Relaxed surfaces of Zn2Sn2SbAs3 (C2)

Miller indices refer to the conventional cell with roughly a = 13.5 Å, b = 6.0 Å, c = 6.0 Å, beta = 116.4°. A slab's termination, or an adsorbate's site, needn't be the most stable one. Unless it was free, the lattice is the bulk crystal's, which may come from another functional.

A (001) slab (18 As, 6 Sb, 12 Sn and 12 Zn atoms), relaxed in r2SCAN+rVV10 with the first 22 atoms held:
48
Lattice="7.2967 0 0 -2.4563 10.8557 0 0 0 30.2769" pbc="T T F"
Zn 2.924 5.204 11.764
Zn -1.953 10.632 11.764
Sb 2.986 0.178 12.472
Sb 5.406 5.606 12.472
Zn -0.531 3.491 13.18
Zn 1.89 8.919 13.18
As 1.781 4.17 13.695
As 4.201 9.598 13.695
Sn 3.079 2.037 14.538
Sn 5.499 7.465 14.538
As 5.548 2.664 15.138
As 0.671 8.092 15.138
Sn 6.731 0.409 15.739
Sn 1.855 5.836 15.739
As 1.888 0.869 16.582
As 4.308 6.297 16.582
Zn 5.348 4.123 17.097
Zn 0.472 9.551 17.097
Sb 0.534 4.525 17.805
Sb 2.954 9.953 17.805
Zn 1.894 2.41 18.513
Zn 4.314 7.838 18.513
Sb 1.882 6.58 7.08
Zn 3.694 5.093 8.195
As -0.198 5.241 8.243
As 4.32 0.012 8.264
Zn -0.486 10.59 8.681
Sn 0.836 2.658 8.918
Sn 2.757 8.5 9.102
As -1.967 9.05 9.772
As 3.134 3.596 9.943
Sn -0.527 6.836 10.364
Sn 4.504 1.438 10.474
As -0.379 2 11.235
As 1.856 7.385 11.296
As -0.708 8.545 18.935
As 4.239 3.144 19.039
Sn 5.482 0.985 19.919
Sn 0.391 6.4 19.866
As 2.893 6.976 20.366
As 0.798 1.396 20.524
Sn -0.444 9.953 21.125
Sn 4.032 4.771 21.164
Zn 2.144 3.027 21.695
Zn 3.334 8.777 21.916
As -0.928 5.772 22.128
As 1.913 10.776 22.052
Sb -1.636 8.208 23.048
